Relaxed structures from a DFT study of the ligand transfer F* + Si(CH3)4 → CH3* + SiF(CH3)3, which hands CH3 to a top Hf atom (originally bonded to 6 F) on HfF4(100)

They can include metastable forms and reference structures, such as a clean host or a free molecule. Learned potentials proposed many of the starting structures, and made any amorphous part.

A slab (C4F128H12Hf32Si), relaxed in r2SCAN+rVV10 with the first 54 atoms held:
177
Lattice="12.5099 0 0 -3.1301 12.1119 0 0 0 32.5" pbc="T T F"
F 6.862 3.337 6
F -0.847 4.198 6.009
F -0.958 9.393 6
F 3.844 10.254 6.009
F 12.185 1.041 6.611
F 3.534 3.062 6.595
F 4.365 7.097 6.611
F 8.224 9.118 6.595
F 9.27 5.714 6.898
F 1.45 11.769 6.898
F 7.005 0.626 7.086
F -0.815 6.682 7.086
F 9.272 3.13 7.294
F 1.452 9.186 7.294
Hf 7.364 2.529 7.61
Hf 10.753 4.718 7.566
Hf -0.456 8.585 7.61
Hf 2.933 10.774 7.566
F 1.586 2.205 8.095
F 6.276 8.261 8.095
F 4.196 5.037 8.199
F 8.885 11.093 8.199
F 5.468 2.561 8.308
F 10.158 8.617 8.308
F 11.482 2.902 8.389
F 3.661 8.958 8.389
Hf -0.117 1.059 8.47
Hf 3.429 3.119 8.461
Hf 4.573 7.115 8.47
Hf 8.118 9.175 8.461
F 7.421 4.031 8.985
F -0.319 5.206 9.028
F -0.399 10.087 8.985
F 4.371 11.262 9.028
F 1.973 4.347 9.243
F 6.662 10.404 9.243
F 10.512 0.708 9.254
F 3.602 1.217 9.28
F 8.157 1.512 9.276
F 6.129 6.044 9.302
F 2.691 6.764 9.254
F 8.292 7.274 9.28
F 0.337 7.568 9.277
F -1.691 12.1 9.302
F 9.638 5.04 9.384
F 1.818 11.096 9.384
F 0.243 1.979 10.409
F 4.248 3.604 10.396
Hf 7.881 5.522 10.368
Hf 1.084 5.927 10.354
F 4.932 8.034 10.41
F 8.938 9.661 10.396
Hf 0.06 11.578 10.368
Hf 5.774 11.983 10.354
F 7.161 0.314 11.421
F 0.61 4.204 11.45
F 6.289 4.599 11.415
F 2.782 5.4 11.413
F -0.671 6.36 11.402
F -1.536 10.657 11.411
F 7.467 11.457 11.416
F 4.665 0.402 11.497
F 2.288 0.923 11.517
F 9.434 1.512 11.521
F 8.669 3.912 11.462
F 9.35 6.438 11.512
F 6.979 6.979 11.524
F 1.619 7.564 11.518
F 0.836 9.969 11.457
F 5.3 10.259 11.452
F 0.002 0.39 12.346
Hf 0.917 2.274 12.334
Hf 4.388 4.429 12.313
F 4.694 6.448 12.347
Hf 5.604 8.326 12.335
Hf 9.074 10.483 12.311
F 2.788 3.082 12.362
F 7.47 9.14 12.37
F 5.172 2.577 12.741
F 11.423 2.57 12.718
F 3.603 8.63 12.701
F 9.854 8.625 12.731
F 2.508 10.812 13.045
Hf 5.953 0.713 13.114
F 7.554 2.062 13.126
Hf 9.429 2.868 13.129
F 10.345 4.753 13.095
Hf 10.659 6.768 13.108
F -0.269 8.13 13.072
Hf 1.611 8.927 13.12
F 0.903 3.619 13.925
F 5.695 4.776 13.934
F -0.191 5.794 13.917
F 5.573 9.672 13.932
F -2.121 10.813 13.917
F 4.013 0.513 13.981
F 9.731 0.965 14.016
F 1.615 1.221 14.025
F 8.09 4.21 13.988
F 3.177 4.916 13.964
F 8.722 6.598 14.008
F 1.92 7.059 14.036
F 0.262 10.231 14.022
F 7.865 10.966 13.974
F 4.448 11.824 13.956
F 6.289 7.275 14.053
F 6.052 1.434 15.05
F -1.708 7.5 15.033
F 2.373 9.291 15.026
F 10.156 3.174 15.057
Hf 1.441 5.272 15.077
Hf 7.171 5.691 15.097
Hf 6.109 11.321 15.069
Hf -0.669 11.739 15.085
F 2.307 3.666 16.041
F 7.021 9.704 16.008
F 8.309 0.785 16.139
F 6.783 3.881 16.15
F -0.187 4.423 16.117
F -2.45 12.098 16.124
F 8.92 5.199 16.196
F 5.429 5.936 16.247
F 0.511 6.814 16.178
F -1.096 9.98 16.193
F 4.547 10.469 16.198
F 1.077 11.27 16.197
F 2.829 1.171 16.405
F 2.819 6.072 16.411
F 7.521 7.202 16.442
F 7.444 12.09 16.47
Hf 6.869 2.002 16.976
Hf 10.472 4.099 16.98
Hf -0.936 8.059 16.973
F 9.556 8.453 17.043
Hf 2.636 10.161 16.974
F 11.525 2.261 17.12
F 4.867 2.472 17.119
F 3.579 8.3 17.082
F 6.187 0.069 17.337
F 8.796 2.893 17.297
F 10.891 6.119 17.344
F 0.949 8.97 17.252
Hf 12.028 0.433 17.832
Hf 7.639 8.827 17.833
Hf 2.85 2.67 17.867
Hf 4.227 6.52 17.855
F 3.81 4.527 18.123
F 5.794 7.798 18.134
F 8.973 10.555 18.118
F 1.302 1.146 18.378
F 1.364 3.705 18.475
F 6.534 10.218 18.551
F 10.603 4.018 18.847
F -1.003 8.256 18.836
F 2.742 10.086 18.843
F 6.847 2.175 18.851
H 5.874 4.456 19.097
H 6.853 5.981 19.218
F 3.179 6.894 19.372
F 8.214 7.9 19.38
F 11.137 0.715 19.453
F 3.609 2.045 19.476
C 6.082 5.359 19.665
H 5.177 5.925 19.931
H 8.388 3.226 20.598
H 9.1 4.822 20.865
C 8.381 4.097 21.254
H 5.391 2.725 21.421
Si 6.683 4.835 21.411
H 7.407 7.125 21.991
C 5.439 3.61 22.058
H 4.436 4.04 22.104
H 8.74 3.776 22.236
C 6.726 6.394 22.432
H 5.74 6.858 22.513
H 5.705 3.284 23.066
H 7.076 6.184 23.446

A slab (C4F128H12Hf32Si), relaxed in r2SCAN+rVV10 with the first 54 atoms held:
177
Lattice="12.5099 0 0 -3.1301 12.1119 0 0 0 32.5" pbc="T T F"
F 6.862 3.337 6
F -0.847 4.198 6.009
F -0.958 9.393 6
F 3.844 10.254 6.009
F 12.185 1.041 6.611
F 3.534 3.062 6.595
F 4.365 7.097 6.611
F 8.224 9.118 6.595
F 9.27 5.714 6.898
F 1.45 11.769 6.898
F 7.005 0.626 7.086
F -0.815 6.682 7.086
F 9.272 3.13 7.294
F 1.452 9.186 7.294
Hf 7.364 2.529 7.61
Hf 10.753 4.718 7.566
Hf -0.456 8.585 7.61
Hf 2.933 10.774 7.566
F 1.586 2.205 8.095
F 6.276 8.261 8.095
F 4.196 5.037 8.199
F 8.885 11.093 8.199
F 5.468 2.561 8.308
F 10.158 8.617 8.308
F 11.482 2.902 8.389
F 3.661 8.958 8.389
Hf -0.117 1.059 8.47
Hf 3.429 3.119 8.461
Hf 4.573 7.115 8.47
Hf 8.118 9.175 8.461
F 7.421 4.031 8.985
F -0.319 5.206 9.028
F -0.399 10.087 8.985
F 4.371 11.262 9.028
F 1.973 4.347 9.243
F 6.662 10.404 9.243
F 10.512 0.708 9.254
F 3.602 1.217 9.28
F 8.157 1.512 9.276
F 6.129 6.044 9.302
F 2.691 6.764 9.254
F 8.292 7.274 9.28
F 0.337 7.568 9.277
F -1.691 12.1 9.302
F 9.638 5.04 9.384
F 1.818 11.096 9.384
F 0.243 1.979 10.409
F 4.248 3.604 10.396
Hf 7.881 5.522 10.368
Hf 1.084 5.927 10.354
F 4.932 8.034 10.41
F 8.938 9.661 10.396
Hf 0.06 11.578 10.368
Hf 5.774 11.983 10.354
F 7.152 0.308 11.405
F 6.284 4.602 11.411
F 2.779 5.4 11.413
F -0.666 6.371 11.406
F -1.534 10.656 11.412
F 7.468 11.454 11.414
F 4.661 0.391 11.504
F 2.288 0.925 11.52
F 9.439 1.508 11.524
F 8.66 3.917 11.471
F 0.609 4.205 11.456
F 9.354 6.45 11.498
F 6.979 6.981 11.519
F 1.616 7.563 11.525
F 0.845 9.967 11.458
F 5.3 10.259 11.455
F 0 0.392 12.341
Hf 0.914 2.274 12.334
Hf 4.384 4.429 12.311
F 4.692 6.447 12.343
Hf 5.605 8.327 12.334
Hf 9.074 10.485 12.311
F 2.783 3.086 12.37
F 7.473 9.14 12.371
F 5.168 2.573 12.729
F 11.425 2.575 12.71
F 3.604 8.629 12.712
F 9.858 8.629 12.736
Hf 5.965 0.714 13.106
F 7.555 2.069 13.085
Hf 9.434 2.868 13.135
F 10.332 4.755 13.073
Hf 10.652 6.766 13.107
F -0.266 8.125 13.11
Hf 1.612 8.926 13.129
F 2.52 10.812 13.072
F 0.898 3.609 13.944
F 5.704 4.76 13.921
F -0.203 5.773 13.913
F 5.584 9.666 13.94
F -2.126 10.824 13.916
F 4.483 11.836 13.923
F 4.025 0.535 13.995
F 9.736 0.993 14.042
F 1.602 1.218 14.031
F 8.093 4.17 14.039
F 3.179 4.921 13.973
F 8.697 6.573 13.976
F 1.924 7.046 14.035
F 6.286 7.273 14.036
F 0.27 10.262 13.989
F 7.861 10.973 13.973
F 6.092 1.446 15.029
F 10.207 3.215 15.049
F -1.748 7.464 15.035
Hf 1.427 5.273 15.077
Hf 7.156 5.688 15.086
F 2.352 9.266 15.051
Hf 6.113 11.32 15.077
Hf -0.663 11.746 15.076
F 2.344 3.687 16.045
F 0.476 6.836 16.139
F 7.01 9.736 16.058
F -1.064 9.954 16.13
F 8.306 0.763 16.157
F 6.755 3.932 16.199
F -0.167 4.442 16.171
F 8.921 5.235 16.199
F 5.373 5.995 16.167
F 4.51 10.479 16.159
F 1.071 11.271 16.204
F -2.428 12.044 16.172
F 2.817 1.177 16.399
F 7.493 7.222 16.407
F 10.584 0.023 16.454
F 2.743 6.084 16.478
Hf 6.88 2.014 16.971
F 4.871 2.448 17.041
Hf 10.462 4.127 16.987
Hf -0.961 8.078 16.973
F 9.529 8.501 16.982
Hf 2.628 10.175 16.989
F 11.513 2.286 17.141
F 3.676 8.338 17.146
F 8.799 2.899 17.234
F 6.18 0.081 17.341
F 0.968 8.946 17.266
F 10.884 6.151 17.393
Hf 12.023 0.454 17.831
Hf 4.203 6.513 17.833
Hf 2.929 2.678 17.861
Hf 7.622 8.74 17.866
F 8.791 10.568 18.146
F 4.074 4.517 18.157
F 5.957 7.345 18.34
F 1.27 1.268 18.352
F 1.563 3.845 18.503
F 6.299 9.931 18.556
F 6.845 2.217 18.831
F -1.099 8.501 18.791
F 10.528 4.02 18.854
F 2.721 10.096 18.855
F 3.665 1.912 19.409
F 8.374 7.959 19.4
F 11.134 0.741 19.452
F 3.394 6.809 19.495
H 0.119 5.431 19.569
H 0.949 6.906 20.11
C 0.206 6.152 20.384
H -0.756 6.656 20.497
H 1.986 3.367 21.073
H 3.019 4.792 21.251
H 11.518 3.465 21.741
C 2.209 4.223 21.714
Si 0.685 5.283 21.975
C -0.734 4.19 22.517
H 2.581 3.83 22.663
H 10.88 4.779 22.725
H 1.886 7.207 22.982
C 1.046 6.575 23.281
H -0.487 3.633 23.425
H 0.185 7.227 23.444
H 1.3 6.115 24.239

A slab (C4F128H12Hf32Si), relaxed in r2SCAN+rVV10 with the first 54 atoms held:
177
Lattice="12.5099 0 0 -3.1301 12.1119 0 0 0 32.5" pbc="T T F"
F 6.862 3.337 6
F -0.847 4.198 6.009
F -0.958 9.393 6
F 3.844 10.254 6.009
F 12.185 1.041 6.611
F 3.534 3.062 6.595
F 4.365 7.097 6.611
F 8.224 9.118 6.595
F 9.27 5.714 6.898
F 1.45 11.769 6.898
F 7.005 0.626 7.086
F -0.815 6.682 7.086
F 9.272 3.13 7.294
F 1.452 9.186 7.294
Hf 7.364 2.529 7.61
Hf 10.753 4.718 7.566
Hf -0.456 8.585 7.61
Hf 2.933 10.774 7.566
F 1.586 2.205 8.095
F 6.276 8.261 8.095
F 4.196 5.037 8.199
F 8.885 11.093 8.199
F 5.468 2.561 8.308
F 10.158 8.617 8.308
F 11.482 2.902 8.389
F 3.661 8.958 8.389
Hf -0.117 1.059 8.47
Hf 3.429 3.119 8.461
Hf 4.573 7.115 8.47
Hf 8.118 9.175 8.461
F 7.421 4.031 8.985
F -0.319 5.206 9.028
F -0.399 10.087 8.985
F 4.371 11.262 9.028
F 1.973 4.347 9.243
F 6.662 10.404 9.243
F 10.512 0.708 9.254
F 3.602 1.217 9.28
F 8.157 1.512 9.276
F 6.129 6.044 9.302
F 2.691 6.764 9.254
F 8.292 7.274 9.28
F 0.337 7.568 9.277
F -1.691 12.1 9.302
F 9.638 5.04 9.384
F 1.818 11.096 9.384
F 0.243 1.979 10.409
F 4.248 3.604 10.396
Hf 7.881 5.522 10.368
Hf 1.084 5.927 10.354
F 4.932 8.034 10.41
F 8.938 9.661 10.396
Hf 0.06 11.578 10.368
Hf 5.774 11.983 10.354
F 7.153 0.306 11.405
F 6.284 4.602 11.411
F 2.777 5.399 11.416
F -0.667 6.375 11.404
F -1.533 10.656 11.412
F 7.467 11.453 11.415
F 4.661 0.388 11.507
F 2.288 0.926 11.52
F 9.441 1.507 11.525
F 8.661 3.918 11.473
F 0.607 4.206 11.456
F 9.356 6.451 11.495
F 6.979 6.98 11.52
F 1.614 7.563 11.526
F 0.849 9.964 11.455
F 5.3 10.258 11.455
F -0.002 0.393 12.339
Hf 0.914 2.276 12.333
Hf 4.384 4.428 12.312
F 4.691 6.446 12.343
Hf 5.604 8.327 12.334
Hf 9.073 10.485 12.31
F 2.782 3.087 12.37
F 7.473 9.139 12.372
F 5.168 2.573 12.727
F 11.426 2.575 12.713
F 3.604 8.628 12.715
F 9.859 8.628 12.736
Hf 5.966 0.715 13.107
F 7.555 2.068 13.08
Hf 9.436 2.866 13.136
F 10.332 4.755 13.075
Hf 10.653 6.765 13.102
F -0.265 8.127 13.117
Hf 1.611 8.928 13.128
F 2.524 10.811 13.076
F 0.9 3.61 13.947
F 5.706 4.758 13.919
F -0.197 5.772 13.904
F 5.581 9.665 13.94
F -2.13 10.828 13.912
F 4.482 11.837 13.928
F 4.032 0.545 14
F 9.732 0.992 14.047
F 1.602 1.221 14.028
F 8.093 4.163 14.043
F 3.181 4.917 13.98
F 8.693 6.568 13.968
F 1.93 7.045 14.033
F 6.284 7.271 14.035
F 0.271 10.278 13.97
F 7.857 10.971 13.975
F 6.101 1.45 15.03
F -1.751 7.451 15.029
F 10.211 3.213 15.051
Hf 1.426 5.278 15.078
Hf 7.158 5.685 15.083
F 2.334 9.264 15.061
Hf 6.109 11.316 15.081
Hf -0.663 11.75 15.07
F 2.328 3.694 16.063
F 0.473 6.847 16.13
F 6.995 9.731 16.061
F -1.061 9.947 16.096
F 8.307 0.753 16.171
F 6.754 3.932 16.206
F -0.172 4.451 16.173
F 8.924 5.232 16.195
F 5.372 5.992 16.163
F 4.497 10.471 16.161
F 1.065 11.273 16.205
F -2.424 12.04 16.169
F 2.815 1.183 16.392
F 7.494 7.216 16.397
F 10.591 0.017 16.451
F 2.737 6.091 16.486
F 9.512 8.513 16.924
Hf 6.884 2.013 16.975
F 4.875 2.433 17.048
Hf 10.464 4.129 16.99
Hf -0.976 8.085 16.961
Hf 2.615 10.177 16.997
F 11.513 2.288 17.153
F 8.803 2.899 17.238
F 3.651 8.339 17.186
F 6.179 0.078 17.343
F 0.95 8.95 17.277
F 10.874 6.163 17.395
Hf 12.026 0.448 17.832
Hf 4.214 6.508 17.829
Hf 2.93 2.673 17.866
Hf 7.633 8.737 17.859
F 4.081 4.508 18.134
F 8.809 10.562 18.14
F 1.274 1.261 18.348
F 5.967 7.36 18.317
F 1.581 3.835 18.547
F 6.329 9.934 18.574
F 6.852 2.211 18.835
F -1.187 8.588 18.753
F 10.528 4.044 18.858
F 2.684 10.108 18.867
F 3.664 1.918 19.421
H 0.935 7.159 19.357
F 8.407 7.923 19.366
F 11.135 0.724 19.452
F 3.505 6.759 19.541
H -0.557 6.31 19.84
C 0.473 6.533 20.127
H 1.02 5.591 20.167
H 0.256 9.733 20.959
H -1.318 9.034 21.347
H 2.847 8.249 21.678
C -0.278 9.099 21.671
Si 0.514 7.408 21.793
H 2.803 6.643 22.401
C 2.286 7.605 22.358
H -0.257 9.601 22.642
H -1.475 6.23 22.699
C -0.436 6.353 23.014
H 0.002 5.355 23.103
H 2.331 8.053 23.354
H -0.441 6.803 24.009

A slab (CF127H3Hf32), relaxed in r2SCAN+rVV10 with the first 54 atoms held:
163
Lattice="12.5099 0 0 -3.1301 12.1119 0 0 0 32.5" pbc="T T F"
F 6.862 3.337 6
F -0.847 4.198 6.009
F -0.958 9.393 6
F 3.844 10.254 6.009
F 12.185 1.041 6.611
F 3.534 3.062 6.595
F 4.365 7.097 6.611
F 8.224 9.118 6.595
F 9.27 5.714 6.898
F 1.45 11.769 6.898
F 7.005 0.626 7.086
F -0.815 6.682 7.086
F 9.272 3.13 7.294
F 1.452 9.186 7.294
Hf 7.364 2.529 7.61
Hf 10.753 4.718 7.566
Hf -0.456 8.585 7.61
Hf 2.933 10.774 7.566
F 1.586 2.205 8.095
F 6.276 8.261 8.095
F 4.196 5.037 8.199
F 8.885 11.093 8.199
F 5.468 2.561 8.308
F 10.158 8.617 8.308
F 11.482 2.902 8.389
F 3.661 8.958 8.389
Hf -0.117 1.059 8.47
Hf 3.429 3.119 8.461
Hf 4.573 7.115 8.47
Hf 8.118 9.175 8.461
F 7.421 4.031 8.985
F -0.319 5.206 9.028
F -0.399 10.087 8.985
F 4.371 11.262 9.028
F 1.973 4.347 9.243
F 6.662 10.404 9.243
F 10.512 0.708 9.254
F 3.602 1.217 9.28
F 8.157 1.512 9.276
F 6.129 6.044 9.302
F 2.691 6.764 9.254
F 8.292 7.274 9.28
F 0.337 7.568 9.277
F -1.691 12.1 9.302
F 9.638 5.04 9.384
F 1.818 11.096 9.384
F 0.243 1.979 10.409
F 4.248 3.604 10.396
Hf 7.881 5.522 10.368
Hf 1.084 5.927 10.354
F 4.932 8.034 10.41
F 8.938 9.661 10.396
Hf 0.06 11.578 10.368
Hf 5.774 11.983 10.354
F 7.156 0.322 11.41
F 8.665 3.903 11.449
F 6.286 4.599 11.41
F 2.777 5.397 11.415
F -0.666 6.361 11.405
F -1.534 10.656 11.41
F 7.468 11.456 11.415
F 4.668 0.392 11.498
F 2.291 0.925 11.52
F 9.432 1.507 11.527
F 0.61 4.202 11.454
F 9.348 6.446 11.507
F 6.977 6.978 11.521
F 1.622 7.566 11.522
F 0.843 9.977 11.476
F 5.297 10.261 11.456
F 0.005 0.389 12.34
Hf 0.915 2.273 12.334
Hf 4.385 4.428 12.312
F 4.687 6.448 12.341
Hf 5.604 8.326 12.334
Hf 9.076 10.484 12.308
F 2.786 3.083 12.373
F 7.472 9.141 12.366
F 5.17 2.569 12.741
F 11.427 2.568 12.717
F 3.604 8.634 12.713
F 9.859 8.631 12.724
Hf 5.961 0.708 13.11
F 7.553 2.07 13.141
Hf 9.432 2.874 13.124
F 10.352 4.754 13.055
Hf 10.654 6.772 13.107
F -0.266 8.126 13.071
Hf 1.612 8.924 13.136
F 2.507 10.812 13.09
F 0.897 3.62 13.936
F 5.695 4.765 13.912
F -0.216 5.788 13.94
F 5.592 9.654 13.945
F -2.113 10.818 13.918
F 4.498 11.822 13.898
F 3.99 0.514 13.962
F 9.751 0.99 14.033
F 1.59 1.226 14.038
F 8.1 4.234 13.956
F 3.173 4.919 13.974
F 8.737 6.603 14.011
F 1.91 7.047 14.037
F 6.292 7.264 14.034
F 7.871 10.968 13.973
F 0.268 10.214 14.057
F 10.162 3.221 15.047
F -1.713 7.534 15.026
F 6.053 1.356 15.052
Hf 1.426 5.269 15.079
Hf 7.161 5.682 15.083
F 2.385 9.26 15.057
Hf 6.118 11.325 15.066
Hf -0.669 11.75 15.087
F 8.302 0.771 16.132
F 2.321 3.688 16.064
F 6.793 3.828 16.078
F 7.022 9.749 16.056
F -0.175 4.426 16.159
F 8.875 5.205 16.223
F 5.462 5.893 16.219
F 0.492 6.823 16.168
F -1.078 10.007 16.22
F 4.517 10.484 16.161
F 1.098 11.3 16.194
F -2.451 12.074 16.154
F 2.811 1.178 16.412
F 2.778 6.095 16.441
F 7.512 7.249 16.391
F 10.571 0.031 16.458
Hf 6.88 2 16.978
Hf 10.453 4.119 16.987
Hf -0.942 8.077 16.967
Hf 2.632 10.19 16.983
F 11.507 2.289 17.131
F 4.87 2.434 17.051
F 9.561 8.499 17.061
F 3.652 8.353 17.195
F 0.965 8.968 17.235
F 8.807 2.88 17.277
F 10.865 6.138 17.319
F 6.208 0.074 17.388
Hf 12.015 0.46 17.828
Hf 2.927 2.692 17.874
Hf 4.182 6.528 17.852
Hf 7.613 8.746 17.865
F 4.067 4.514 18.129
F 8.788 10.577 18.147
F 5.939 7.372 18.327
F 1.259 1.278 18.353
F 6.291 9.945 18.546
F 1.58 3.862 18.558
F 6.829 2.26 18.833
F -0.957 8.233 18.835
F 10.56 4.052 18.853
F 2.666 10.106 18.858
F 11.112 0.749 19.442
F 3.653 1.937 19.434
F 8.336 7.985 19.423
H 2.22 6.338 19.735
C 3.244 6.733 19.783
H 3.184 7.779 20.104
H 3.753 6.166 20.57
